Relaxed point defects in Te2MoSGa (R3m)

Each is one defect in a periodic cell, named by the atoms that it adds and removes. Nearby atoms may have rearranged, and its site needn't be the most stable one. Unless it was free, the lattice is the bulk crystal's, which may come from another functional.

Ga in place of one Te atom (Ga19Mo18S18Te35, charge -1), relaxed in r2SCAN+rVV10:
90
Lattice="-5.3335 -9.238 0 5.3335 -9.238 0 1.7778 1.0264 22.0811" pbc="T T T"
Te 1.77 -15.379 0.038
Te 3.531 -12.345 0.032
Te -1.759 -9.258 0.033
Te 1.74 -9.258 0.032
Te 3.546 -6.138 0.038
Te 1.785 -3.107 0.034
Te -0.01 -12.325 0.141
Te 5.323 -9.24 0.213
Te -0.008 -6.171 0.158
Mo -3.419 -8.138 1.842
Mo 3.396 -8.133 1.841
Mo -0.01 -2.206 1.84
Mo -0.009 -14.435 1.875
Mo -1.855 -11.258 1.87
Mo 1.833 -11.258 1.87
Mo -0.009 -8.313 1.867
Mo -1.867 -5.091 1.874
Mo 1.848 -5.091 1.873
Ga 5.323 -9.24 3.105
Te -0.01 -12.319 3.6
Te -0.007 -6.173 3.589
Te 1.758 -15.427 3.689
Te 3.563 -12.304 3.69
Te -1.801 -9.249 3.691
Te 1.787 -9.249 3.692
Te 3.562 -6.185 3.69
Te 1.755 -3.066 3.688
Te 0.004 -14.371 7.108
Te -1.773 -11.29 7.108
Te 1.783 -11.29 7.11
Te -3.563 -8.217 7.108
Te 0.005 -8.207 7.111
Te 3.571 -8.216 7.109
Te -1.771 -5.131 7.109
Te 1.781 -5.131 7.109
Te 0.004 -2.036 7.11
Mo 1.785 -15.403 8.9
Mo 0.007 -12.323 8.901
Mo 3.564 -12.32 8.901
Mo -1.774 -9.242 8.901
Mo 1.788 -9.243 8.903
Mo 5.34 -9.24 8.921
Mo 0.007 -6.161 8.906
Mo 3.561 -6.165 8.901
Mo 1.782 -3.082 8.901
Te 0.006 -14.37 10.689
Te -1.772 -11.289 10.689
Te 1.783 -11.291 10.691
Te -3.543 -8.206 10.696
Te 0.005 -8.21 10.69
Te 3.555 -8.206 10.698
Te -1.774 -5.128 10.69
Te 1.785 -5.128 10.691
Te 0.004 -2.056 10.696
S 1.777 -15.403 14.112
S -0.002 -12.325 14.111
S 3.556 -12.324 14.111
S -1.778 -9.245 14.111
S 1.777 -9.243 14.111
S 5.333 -9.244 14.109
S -0.001 -6.165 14.111
S 3.555 -6.165 14.112
S 1.778 -3.086 14.113
Ga 0 -14.377 15.203
Ga -1.778 -11.298 15.203
Ga 1.777 -11.299 15.199
Ga -3.556 -8.219 15.2
Ga -0.001 -8.219 15.202
Ga 3.556 -8.219 15.202
Ga -1.778 -5.14 15.202
Ga 1.777 -5.14 15.202
Ga 0 -2.059 15.202
Ga -0.003 -14.378 17.639
Ga -1.781 -11.298 17.639
Ga 1.774 -11.299 17.633
Ga -3.56 -8.22 17.636
Ga -0.004 -8.219 17.638
Ga 3.553 -8.22 17.638
Ga -1.782 -5.14 17.639
Ga 1.774 -5.14 17.639
Ga -0.004 -2.06 17.639
S 1.774 -15.406 18.72
S -0.002 -12.323 18.716
S 3.55 -12.323 18.716
S -1.783 -9.244 18.721
S 1.774 -9.247 18.715
S 5.332 -9.244 18.721
S -0.003 -6.165 18.72
S 3.552 -6.166 18.72
S 1.774 -3.086 18.719

Ga in place of one S atom (Ga19Mo18S17Te36, charge +1), loosely relaxed in r2SCAN+rVV10:
90
Lattice="-5.3335 -9.238 0 5.3335 -9.238 0 1.7778 1.0264 22.0811" pbc="T T T"
Te 1.724 -15.363 0.088
Te -0.054 -12.279 0.085
Te 3.503 -12.284 0.091
Te -1.831 -9.203 0.091
Te 1.723 -9.203 0.09
Te 5.281 -9.204 0.093
Te -0.053 -6.128 0.091
Te 3.497 -6.128 0.088
Te 1.725 -3.047 0.093
Mo -0.059 -14.328 1.875
Mo -1.835 -11.25 1.881
Mo 1.721 -11.25 1.879
Mo -3.613 -8.17 1.881
Mo -0.058 -8.171 1.883
Mo 3.497 -8.171 1.882
Mo -1.835 -5.092 1.881
Mo 1.719 -5.093 1.883
Mo -0.057 -2.012 1.883
Te 1.718 -15.362 3.671
Te -0.057 -12.284 3.67
Te 3.497 -12.285 3.673
Te -1.837 -9.205 3.673
Te 1.72 -9.206 3.673
Te 5.277 -9.203 3.676
Te -0.059 -6.125 3.676
Te 3.5 -6.122 3.672
Te 1.721 -3.045 3.674
Te -0.114 -14.289 7.2
Te -1.899 -11.213 7.204
Te 1.654 -11.222 7.194
Te -3.679 -8.121 7.207
Te -0.146 -8.136 7.204
Te 3.408 -8.117 7.173
Te -1.913 -5.049 7.221
Te 1.647 -5.036 7.201
Te -0.127 -1.982 7.209
Mo 1.645 -15.318 9.024
Mo -0.116 -12.244 9.002
Mo 3.419 -12.236 9.018
Mo -1.915 -9.182 9.012
Mo 1.64 -9.174 8.975
Mo 5.188 -9.147 8.957
Mo -0.125 -6.08 9.002
Mo 3.432 -6.065 8.981
Mo 1.672 -2.993 9.012
Te 3.401 -8.112 10.734
Te -0.133 -14.283 10.785
Te -1.877 -11.218 10.795
Te 1.648 -11.196 10.788
Te -3.73 -8.159 10.788
Te -0.125 -8.135 10.776
Te -1.898 -5.046 10.798
Te 1.664 -5.046 10.779
Te -0.122 -1.922 10.77
Ga 5.139 -9.193 12.969
S 0.241 -12.46 14.016
S -1.607 -9.382 14.036
S 1.812 -9.29 14.04
S 0.096 -6.221 14.012
S 1.975 -3.158 14.032
S 1.861 -15.677 14.098
S 3.854 -12.233 14.113
S 3.642 -6.195 14.054
Ga 3.666 -8.31 14.992
Ga 0.157 -14.502 15.125
Ga -1.534 -11.435 15.11
Ga 1.961 -11.348 15.112
Ga -3.531 -8.669 15.14
Ga 0.056 -8.259 15.148
Ga -1.664 -5.2 15.094
Ga 1.844 -5.185 15.14
Ga 0.425 -1.847 15.172
Ga 1.918 -11.381 17.538
Ga 3.763 -8.346 17.499
Ga -1.651 -5.214 17.537
Ga 0.159 -14.458 17.551
Ga -1.595 -11.404 17.561
Ga -3.397 -8.339 17.575
Ga 0.111 -8.28 17.57
Ga 1.889 -5.213 17.565
Ga 0.191 -2.125 17.602
S 1.927 -15.497 18.628
S 3.709 -12.396 18.613
S 1.939 -9.303 18.57
S 3.694 -6.28 18.559
S 0.176 -12.421 18.66
S -1.61 -9.36 18.675
S 5.47 -9.313 18.702
S 0.116 -6.23 18.654
S 1.964 -3.177 18.673

Ga in place of one S atom (Ga19Mo18S17Te36, charge -1), loosely relaxed in r2SCAN+rVV10:
90
Lattice="-5.3335 -9.238 0 5.3335 -9.238 0 1.7778 1.0264 22.0811" pbc="T T T"
Te 0.002 -18.466 0.023
Te 1.775 -15.391 0.025
Te -0.001 -12.314 0.023
Te 3.554 -12.313 0.022
Te -1.78 -9.23 0.026
Te 1.772 -9.23 0.026
Te -0.002 -6.154 0.023
Te 3.555 -6.155 0.02
Te 1.778 -3.075 0.023
Mo -0.004 -14.36 1.813
Mo -1.78 -11.28 1.812
Mo 1.775 -11.28 1.812
Mo -3.558 -8.199 1.816
Mo -0.005 -8.2 1.816
Mo 3.552 -8.201 1.812
Mo -1.781 -5.121 1.812
Mo 1.775 -5.123 1.811
Mo -0.003 -2.041 1.809
Te 1.776 -15.389 3.604
Te -0.002 -12.311 3.601
Te 3.555 -12.31 3.601
Te -1.782 -9.234 3.605
Te 1.776 -9.233 3.603
Te 5.33 -9.233 3.602
Te -0.002 -6.151 3.603
Te 3.552 -6.153 3.602
Te 1.775 -3.073 3.601
Te -0.008 -14.315 7.124
Te -1.788 -11.244 7.13
Te 1.772 -11.245 7.128
Te -3.563 -8.156 7.13
Te -0.008 -8.158 7.13
Te 3.55 -8.156 7.133
Te -1.778 -5.07 7.136
Te 1.765 -5.069 7.14
Te -0.005 -1.989 7.149
Mo 1.775 -15.334 8.911
Mo -0.004 -12.27 8.919
Mo 3.543 -12.261 8.931
Mo -1.777 -9.198 8.91
Mo 1.768 -9.2 8.911
Mo 5.332 -9.174 8.932
Mo -0.006 -6.107 8.93
Mo 3.551 -6.096 8.915
Mo 1.781 -3.021 8.933
Te -0.002 -14.311 10.718
Te -1.77 -11.238 10.724
Te 1.764 -11.239 10.724
Te -0.004 -8.161 10.71
Te -3.539 -8.14 10.703
Te 3.532 -8.141 10.7
Te -1.786 -5.072 10.724
Te 1.774 -5.072 10.723
Te -0.005 -1.977 10.732
Ga 5.321 -9.094 13.127
S 0.03 -12.455 14.106
S -1.663 -9.314 14.128
S 1.658 -9.3 14.114
S -0.007 -6.187 14.116
S 1.742 -15.607 14.195
S 3.647 -12.24 14.186
S 3.529 -6.282 14.177
S 1.741 -3.047 14.174
Ga 3.638 -8.552 15.084
Ga -0.014 -14.507 15.21
Ga -1.719 -11.372 15.179
Ga 1.762 -11.342 15.185
Ga -3.618 -8.641 15.17
Ga -1.786 -5.154 15.17
Ga 1.765 -5.146 15.199
Ga 0.005 -8.224 15.258
Ga 0.092 -1.63 15.29
Ga -0.018 -14.422 17.637
Ga -1.753 -11.331 17.628
Ga 1.753 -11.315 17.628
Ga -3.566 -8.286 17.618
Ga 3.531 -8.262 17.56
Ga -1.788 -5.149 17.609
Ga 1.765 -5.145 17.633
Ga -0.002 -8.23 17.68
Ga 0.005 -2.014 17.697
S 1.786 -15.438 18.693
S 0.004 -12.372 18.735
S 3.542 -12.338 18.712
S -1.769 -9.288 18.748
S 1.765 -9.279 18.749
S -0.018 -6.159 18.735
S 3.528 -6.196 18.709
S 1.794 -3.094 18.735
S 5.306 -9.209 18.804

Ga in place of one S atom (Ga19Mo18S17Te36, charge -3), loosely relaxed in r2SCAN+rVV10:
90
Lattice="-5.3335 -9.238 0 5.3335 -9.238 0 1.7778 1.0264 22.0811" pbc="T T T"
Mo 1.79 -11.281 1.729
Mo 3.55 -8.216 1.735
Mo -0.023 -2.042 1.728
Mo 0.013 -14.363 1.763
Mo -1.787 -11.273 1.76
Mo -3.555 -8.198 1.806
Mo -0.006 -8.203 1.805
Mo -1.786 -5.139 1.805
Mo 1.757 -5.119 1.762
Te 0.001 -12.307 3.536
Te 3.552 -12.303 3.542
Te 1.791 -9.25 3.542
Te 5.317 -9.249 3.542
Te 3.552 -6.158 3.533
Te 1.764 -3.067 3.536
Te 1.766 -15.393 3.583
Te -1.78 -9.239 3.577
Te 0.003 -6.157 3.578
Te 0.003 -14.363 7.139
Te -1.772 -11.286 7.14
Te 1.783 -11.284 7.139
Te -3.552 -8.205 7.137
Te 0.006 -8.205 7.138
Te 3.561 -8.203 7.139
Te -1.772 -5.125 7.139
Te 1.785 -5.124 7.14
Te 0.005 -2.048 7.14
Mo 1.782 -15.396 8.934
Mo 0.009 -12.316 8.937
Mo 3.56 -12.314 8.935
Mo -1.774 -9.236 8.932
Mo 1.787 -9.237 8.934
Mo 5.339 -9.236 8.933
Mo 0.007 -6.158 8.934
Mo 3.562 -6.157 8.937
Mo 1.784 -3.079 8.937
Te 0.006 -14.364 10.735
Te -1.772 -11.282 10.733
Te 1.785 -11.282 10.737
Te -3.551 -8.205 10.732
Te 0.005 -8.208 10.73
Te 3.562 -8.206 10.735
Te -1.774 -5.124 10.731
Te 1.784 -5.125 10.734
Te 0.005 -2.044 10.734
S 1.759 -15.42 14.125
S -0.008 -12.319 14.123
S 3.557 -12.309 14.111
S -1.808 -9.235 14.115
S 1.796 -9.237 14.113
S -0.007 -6.153 14.084
S 3.561 -6.185 14.125
S 1.762 -3.069 14.107
S 5.33 -9.239 14.171
Ga -0.008 -14.383 15.221
Ga -1.797 -11.286 15.211
Ga 1.782 -11.286 15.211
Ga -0.003 -8.222 15.17
Ga -1.797 -5.132 15.183
Ga 1.786 -5.13 15.18
Ga -0.006 -2.049 15.337
Ga -3.573 -8.227 15.364
Ga 3.563 -8.23 15.366
Ga -0.005 -8.226 17.59
Ga -1.803 -5.121 17.607
Ga 1.788 -5.122 17.603
Ga -0.011 -14.391 17.662
Ga -1.814 -11.268 17.651
Ga 1.785 -11.27 17.651
Ga -0.013 -1.777 17.817
Ga -3.801 -8.363 17.854
Ga 3.794 -8.372 17.857
S 1.796 -15.351 18.703
S -0.015 -12.305 18.678
S 3.522 -12.348 18.698
S -1.737 -9.221 18.691
S 1.722 -9.224 18.692
S -0.007 -6.157 18.65
S 3.517 -6.12 18.699
S 1.783 -3.111 18.694
Ga 5.333 -9.244 19.542
Te 1.774 -17.437 22.01
Te -1.778 -11.287 22.044
Te 1.767 -11.291 22.048
Te 3.555 -8.204 22.007
Te -0.005 -2.065 22.007
Te -0.004 -14.353 22.052
Te -0.002 -8.182 22.076
Te -1.767 -5.138 22.065
Te 1.758 -5.139 22.071

Ga in place of one S atom (Ga19Mo18S17Te36, charge -2, atomic moments summing to 0.6 μB), loosely relaxed in r2SCAN+rVV10:
90
Lattice="-5.3335 -9.238 0 5.3335 -9.238 0 1.7778 1.0264 22.0811" pbc="T T T"
Te -1.781 -9.2 0.004
Mo 1.778 -11.267 1.743
Mo 3.55 -8.2 1.75
Mo -0.016 -2.029 1.741
Mo 0.003 -14.352 1.769
Mo -1.787 -11.265 1.767
Mo -3.549 -8.186 1.813
Mo -0.016 -8.188 1.813
Mo -1.786 -5.122 1.799
Mo 1.761 -5.111 1.768
Te -0.002 -12.3 3.545
Te 3.55 -12.292 3.546
Te 3.55 -6.148 3.545
Te 1.764 -3.061 3.545
Te 1.767 -15.375 3.582
Te -1.781 -9.233 3.588
Te 1.784 -9.234 3.554
Te 5.321 -9.236 3.552
Te -0.002 -6.139 3.582
Te 0.003 -14.361 7.139
Te -1.773 -11.283 7.139
Te 1.782 -11.283 7.139
Te -3.551 -8.203 7.137
Te 0.005 -8.203 7.137
Te 3.561 -8.202 7.139
Te -1.773 -5.122 7.138
Te 1.785 -5.122 7.139
Te 0.005 -2.045 7.14
Mo 1.783 -15.393 8.931
Mo 0.006 -12.314 8.934
Mo 3.561 -12.312 8.933
Mo -1.773 -9.234 8.931
Mo 1.785 -9.235 8.932
Mo 5.339 -9.234 8.933
Mo 0.007 -6.154 8.931
Mo 3.562 -6.155 8.934
Mo 1.784 -3.075 8.934
Te 0.005 -14.362 10.73
Te -1.772 -11.279 10.728
Te 1.783 -11.28 10.73
Te -3.55 -8.201 10.728
Te 0.004 -8.202 10.725
Te 3.561 -8.202 10.73
Te -1.774 -5.122 10.725
Te 1.784 -5.122 10.729
Te 0.005 -2.042 10.73
S 1.774 -15.425 14.144
S -0.004 -12.337 14.119
S 3.549 -12.313 14.118
S -1.796 -9.248 14.112
S 1.786 -9.25 14.113
S 5.323 -9.213 14.124
S 3.546 -6.188 14.138
S -0.005 -6.15 14.098
S 1.778 -3.073 14.111
Ga -0.01 -14.395 15.215
Ga -1.776 -11.294 15.212
Ga 1.769 -11.295 15.214
Ga -0.003 -8.22 15.169
Ga -1.787 -5.132 15.204
Ga 1.779 -5.13 15.202
Ga 0.001 -2.026 15.241
Ga -3.565 -8.244 15.325
Ga 3.549 -8.239 15.337
Ga -0.013 -14.44 17.647
Ga -0.007 -8.217 17.587
Ga -1.791 -5.125 17.633
Ga 1.777 -5.121 17.631
Ga -1.778 -11.302 17.655
Ga 1.766 -11.299 17.655
Ga 0.007 -1.724 17.683
Ga -3.707 -8.474 17.799
Ga 3.69 -8.451 17.82
S 1.786 -15.436 18.681
S -0.005 -12.369 18.702
S 3.575 -12.294 18.685
S -1.695 -9.26 18.715
S 1.675 -9.259 18.718
S -0.007 -6.163 18.685
S 3.521 -6.183 18.69
S 1.75 -3.061 18.687
Ga 5.322 -9.164 19.58
Te 1.792 -17.417 22.044
Te 5.326 -11.285 22.032
Te 3.535 -8.182 22.044
Te -0.006 -14.348 22.057
Te -1.779 -11.278 22.052
Te 1.766 -11.28 22.055
Te -1.773 -5.125 22.072
Te 1.76 -5.127 22.075

Mo in place of one Ga atom (Ga17Mo19S18Te36, charge +1), loosely relaxed in r2SCAN+rVV10:
90
Lattice="-5.3335 -9.238 0 5.3335 -9.238 0 1.7778 1.0264 22.0811" pbc="T T T"
Te 1.768 -15.398 0.103
Te -0.009 -12.323 0.101
Te 3.544 -12.325 0.102
Te -1.785 -9.246 0.103
Te 1.766 -9.246 0.103
Te 5.324 -9.245 0.104
Te -0.009 -6.163 0.107
Te 3.547 -6.161 0.103
Te 1.771 -3.087 0.102
Mo -0.009 -14.367 1.895
Mo -1.786 -11.291 1.894
Mo 1.768 -11.291 1.895
Mo -3.565 -8.21 1.892
Mo -0.009 -8.211 1.895
Mo 3.545 -8.21 1.892
Mo -1.787 -5.131 1.896
Mo 1.769 -5.131 1.896
Mo -0.01 -2.054 1.892
Te 1.771 -15.402 3.676
Te -0.006 -12.321 3.677
Te 3.55 -12.321 3.677
Te -1.785 -9.242 3.675
Te 1.773 -9.243 3.676
Te 5.327 -9.243 3.673
Te -0.005 -6.164 3.678
Te 3.55 -6.164 3.676
Te 1.772 -3.083 3.676
Te 0.011 -14.365 7.1
Te -1.767 -11.287 7.098
Te 1.79 -11.285 7.103
Te -3.544 -8.207 7.099
Te 0.011 -8.206 7.1
Te 3.567 -8.206 7.1
Te -1.765 -5.126 7.099
Te 1.79 -5.127 7.102
Te 0.012 -2.049 7.099
Mo 1.793 -15.397 8.88
Mo 0.011 -12.318 8.884
Mo 3.574 -12.319 8.884
Mo -1.762 -9.241 8.881
Mo 1.792 -9.235 8.884
Mo 5.347 -9.24 8.882
Mo 0.014 -6.16 8.883
Mo 3.571 -6.16 8.883
Mo 1.792 -3.079 8.884
Te 0.017 -14.366 10.674
Te -1.765 -11.284 10.677
Te 1.793 -11.283 10.671
Te -3.54 -8.205 10.673
Te 0.012 -8.205 10.677
Te 3.573 -8.206 10.677
Te -1.765 -5.128 10.675
Te 1.793 -5.127 10.676
Te 0.017 -2.046 10.678
S -0.052 -12.434 14.019
S 3.591 -12.422 14.016
S 1.778 -15.452 14.125
S -1.768 -9.288 14.109
S 5.326 -9.289 14.108
S 1.781 -9.111 14.065
S -0.013 -6.189 14.096
S 3.568 -6.193 14.105
S 1.774 -3.131 14.08
Mo 1.76 -11.245 14.764
Ga 0.002 -14.453 15.246
Ga -1.804 -11.339 15.205
Ga -3.556 -8.268 15.203
Ga -1.777 -5.203 15.236
Ga 1.775 -5.177 15.198
Ga 0.014 -2.105 15.203
Ga -0.064 -8.196 15.25
Ga 3.625 -8.201 15.256
Ga 1.764 -11.309 17.342
Ga -1.764 -11.36 17.643
Ga -3.559 -8.271 17.64
Ga 1.772 -5.18 17.644
Ga -0.029 -2.117 17.642
Ga -0.003 -14.421 17.677
Ga -0.002 -8.231 17.679
Ga 3.556 -8.232 17.684
Ga -1.787 -5.175 17.668
S 1.776 -15.463 18.744
S 0.056 -12.335 18.657
S 3.481 -12.33 18.652
S -1.78 -9.297 18.719
S 1.775 -9.313 18.66
S 5.332 -9.296 18.725
S 1.769 -3.121 18.714
S -0.001 -6.181 18.762
S 3.541 -6.182 18.769

Mo in place of one Ga atom (Ga17Mo19S18Te36, charge -1), loosely relaxed in r2SCAN+rVV10:
90
Lattice="-5.3335 -9.238 0 5.3335 -9.238 0 1.7778 1.0264 22.0811" pbc="T T T"
Te 1.775 -15.394 0.024
Te -0.003 -12.321 0.021
Te 3.549 -12.324 0.022
Te -1.778 -9.243 0.022
Te 1.772 -9.243 0.023
Te 5.331 -9.241 0.026
Te -0.003 -6.16 0.03
Te 3.554 -6.157 0.024
Te 1.778 -3.085 0.022
Mo -0.004 -14.366 1.816
Mo -1.781 -11.289 1.814
Mo 1.773 -11.289 1.814
Mo -3.559 -8.208 1.812
Mo -0.005 -8.21 1.814
Mo 3.55 -8.208 1.812
Mo -1.783 -5.129 1.816
Mo 1.775 -5.13 1.816
Mo -0.005 -2.053 1.811
Te 1.774 -15.401 3.605
Te -0.003 -12.319 3.606
Te 3.552 -12.32 3.605
Te -1.782 -9.242 3.603
Te 1.774 -9.242 3.604
Te 5.33 -9.242 3.601
Te -0.004 -6.163 3.606
Te 3.552 -6.163 3.605
Te 1.774 -3.082 3.604
Te 0.004 -14.365 7.147
Te -1.772 -11.288 7.148
Te -3.551 -8.208 7.146
Te 0.007 -8.207 7.147
Te 3.56 -8.207 7.147
Te -1.772 -5.126 7.148
Te 0.005 -2.05 7.149
Te 1.783 -11.287 7.157
Te 1.783 -5.127 7.151
Mo 1.783 -15.397 8.936
Mo 0.001 -12.322 8.944
Mo 3.568 -12.322 8.945
Mo -1.77 -9.241 8.937
Mo 1.784 -9.233 8.944
Mo 5.337 -9.241 8.937
Mo 0.004 -6.162 8.941
Mo 3.563 -6.162 8.94
Mo 1.785 -3.079 8.941
Te 0.007 -14.372 10.733
Te -1.774 -11.284 10.735
Te 1.783 -11.285 10.731
Te -3.551 -8.208 10.731
Te 0.001 -8.208 10.735
Te 3.565 -8.206 10.736
Te -1.777 -5.133 10.734
Te 1.783 -5.128 10.734
Te 0.009 -2.046 10.736
S -0.105 -12.387 13.997
S 3.656 -12.384 13.995
S 1.779 -9.105 14.012
S -0.01 -6.164 14.118
S 3.569 -6.165 14.123
S 1.775 -3.083 14.116
S 1.779 -15.398 14.151
S -1.758 -9.248 14.163
S 5.315 -9.246 14.158
Mo 1.773 -11.278 14.732
Ga -0.009 -14.37 15.243
Ga -1.781 -11.323 15.23
Ga -3.556 -8.218 15.216
Ga -1.763 -5.13 15.235
Ga 1.778 -5.141 15.197
Ga -0.001 -2.081 15.226
Ga 0.02 -8.189 15.253
Ga 3.539 -8.192 15.256
Ga 1.768 -11.281 17.252
Ga -3.557 -8.221 17.643
Ga 1.776 -5.142 17.645
Ga -0.004 -14.359 17.669
Ga -1.753 -11.329 17.658
Ga 0.025 -8.214 17.68
Ga 3.531 -8.214 17.683
Ga -1.777 -5.119 17.662
Ga -0.03 -2.086 17.654
S 1.778 -15.41 18.738
S 0.065 -12.293 18.679
S 3.481 -12.288 18.668
S -1.779 -9.252 18.722
S 1.777 -9.29 18.7
S 5.335 -9.252 18.727
S 1.773 -3.089 18.733
S 0.003 -6.149 18.759
S 3.546 -6.149 18.764

Mo in place of one Ga atom (Ga17Mo19S18Te36, charge -3), loosely relaxed in r2SCAN+rVV10:
90
Lattice="-5.3335 -9.238 0 5.3335 -9.238 0 1.7778 1.0264 22.0811" pbc="T T T"
Te -0.001 -12.298 0.002
Te -1.779 -9.232 0
Te 1.782 -9.232 0
Te -3.548 -6.155 -0.001
Te 3.548 -6.157 0
Te 0.002 -6.148 -0.001
Te -1.762 -3.059 0.015
Te 1.763 -3.058 0.018
Te 0 -0.017 0.017
Mo -0.001 -14.357 1.792
Mo -1.785 -11.275 1.808
Mo 1.782 -11.276 1.807
Mo -3.56 -8.203 1.804
Mo 0 -8.197 1.798
Mo 3.558 -8.203 1.805
Mo -1.775 -5.118 1.802
Mo 1.774 -5.116 1.804
Mo -0.001 -2.046 1.843
Te 1.777 -15.388 3.591
Te 0 -12.312 3.593
Te 3.546 -12.318 3.614
Te -1.775 -9.226 3.595
Te 1.776 -9.227 3.595
Te 5.334 -9.222 3.612
Te 0.001 -6.152 3.595
Te 3.559 -6.149 3.591
Te 1.787 -3.081 3.616
Te 0.007 -14.375 7.163
Te -1.771 -11.297 7.16
Te 1.782 -11.294 7.161
Te -3.552 -8.214 7.167
Te 0.006 -8.222 7.163
Te 3.556 -8.222 7.163
Te -1.777 -5.139 7.164
Te 1.78 -5.14 7.173
Te 0.002 -2.06 7.161
Mo 1.782 -15.402 8.959
Mo 0.009 -12.326 8.953
Mo 3.556 -12.328 8.953
Mo -1.77 -9.251 8.952
Mo 1.782 -9.254 8.959
Mo 5.333 -9.251 8.951
Mo -0.006 -6.177 8.955
Mo 3.569 -6.176 8.953
Mo 1.783 -3.084 8.952
Te 1.779 -5.135 10.742
Te 0.001 -14.371 10.753
Te -1.772 -11.297 10.758
Te 1.781 -11.301 10.764
Te -3.555 -8.223 10.751
Te -0.001 -8.225 10.76
Te 3.56 -8.224 10.758
Te -1.776 -5.134 10.754
Te 0 -2.059 10.757
S 1.775 -15.427 13.869
S 1.774 -9.298 14.02
S 0.102 -6.224 14.021
S 3.443 -6.227 14.024
S 0.04 -12.264 14.061
S 3.505 -12.249 14.075
S -1.804 -9.241 14.176
S 5.356 -9.24 14.179
S 1.775 -3.026 14.16
Ga -0.182 -14.429 14.93
Ga -1.603 -5.186 14.93
Ga 0.112 -8.337 15.135
Ga 3.437 -8.338 15.134
Ga -1.665 -11.336 15.223
Ga -3.555 -8.096 15.198
Ga 1.774 -5.081 15.18
Ga -0.111 -2.095 15.228
Mo 1.774 -13.273 15.718
Ga 3.531 -8.178 17.549
Ga 1.777 -11.493 17.578
Ga 0.023 -8.173 17.55
Ga 1.774 -5.099 17.605
Ga 0.317 -14.139 17.685
Ga 3.235 -14.136 17.685
Ga -1.684 -11.32 17.681
Ga -3.555 -8.067 17.651
Ga -0.091 -2.081 17.685
S -0.093 -6.076 18.535
S 3.64 -6.079 18.532
S -1.772 -9.192 18.634
S 1.776 -9.229 18.617
S 5.327 -9.19 18.633
S 1.779 -3.049 18.69
S 1.774 -15.463 19.04
S -0.072 -12.218 19.049
S 3.623 -12.213 19.048

Mo in place of one Ga atom (Ga17Mo19S18Te36, charge -2, atomic moments summing to 0.9 μB), loosely relaxed in r2SCAN+rVV10:
90
Lattice="-5.3335 -9.238 0 5.3335 -9.238 0 1.7778 1.0264 22.0811" pbc="T T T"
Te 0.003 -12.297 0.019
Te -3.545 -6.16 0.013
Te 3.549 -6.161 0.014
Te -1.755 -3.057 0.028
Te 1.76 -3.056 0.028
Te 0.002 -0.017 0.024
Mo 0.001 -14.36 1.792
Mo -1.781 -11.277 1.807
Mo 1.784 -11.278 1.806
Mo -3.554 -8.205 1.803
Mo 0.001 -8.201 1.794
Mo 3.557 -8.205 1.804
Mo -1.773 -5.119 1.799
Mo 1.776 -5.118 1.799
Mo 0.001 -2.042 1.844
Te 1.78 -15.39 3.585
Te 0.003 -12.315 3.589
Te 3.55 -12.32 3.609
Te -1.772 -9.229 3.592
Te 1.778 -9.231 3.592
Te 5.336 -9.221 3.608
Te 0.003 -6.155 3.586
Te 3.56 -6.151 3.586
Te 1.789 -3.08 3.608
Te 0.001 -14.377 7.166
Te -1.777 -11.295 7.163
Te 1.778 -11.293 7.164
Te -3.556 -8.215 7.167
Te 0 -8.218 7.166
Te 3.553 -8.218 7.166
Te -1.78 -5.139 7.167
Te 1.777 -5.137 7.166
Te 0 -2.057 7.163
Mo 1.779 -15.407 8.961
Mo 0.002 -12.325 8.953
Mo 3.558 -12.325 8.953
Mo -1.776 -9.252 8.955
Mo 1.779 -9.25 8.961
Mo 5.334 -9.252 8.954
Mo 0.002 -6.172 8.956
Mo 3.556 -6.171 8.955
Mo 1.78 -3.085 8.955
Te -0.003 -14.368 10.745
Te -3.555 -8.223 10.749
Te -1.773 -5.129 10.745
Te 1.78 -5.13 10.744
Te -1.773 -11.297 10.757
Te 1.78 -11.3 10.756
Te -0.002 -8.221 10.753
Te 3.561 -8.22 10.752
Te -0.001 -2.059 10.757
S 1.776 -15.427 13.865
S 1.777 -9.297 13.984
S 0.104 -6.214 14.002
S 3.447 -6.216 14.006
S 0.068 -12.254 14.136
S 3.478 -12.237 14.142
S 1.775 -3.035 14.149
S -1.806 -9.255 14.158
S 5.362 -9.251 14.16
Ga -0.173 -14.447 14.937
Ga -1.607 -5.199 14.93
Ga 0.112 -8.335 15.103
Ga 3.441 -8.335 15.104
Ga -1.694 -11.331 15.244
Ga -3.553 -8.114 15.18
Ga 1.775 -5.087 15.18
Ga -0.084 -2.088 15.246
Mo 1.776 -13.229 15.72
Ga 0.014 -8.18 17.523
Ga 3.536 -8.183 17.523
Ga 1.776 -11.51 17.638
Ga -3.557 -8.083 17.634
Ga 1.773 -5.096 17.606
Ga 0.271 -14.129 17.707
Ga 3.281 -14.125 17.704
Ga -1.713 -11.311 17.698
Ga -0.07 -2.07 17.699
S -0.084 -6.09 18.537
S 3.631 -6.092 18.535
S -1.772 -9.18 18.636
S 1.774 -9.245 18.581
S 5.323 -9.178 18.637
S 1.774 -3.06 18.721
S 1.776 -15.448 18.982
S -0.087 -12.217 19.053
S 3.635 -12.213 19.053
Te 0.001 -8.206 22.078
Te 3.561 -8.207 22.078
Te 1.781 -5.128 22.076
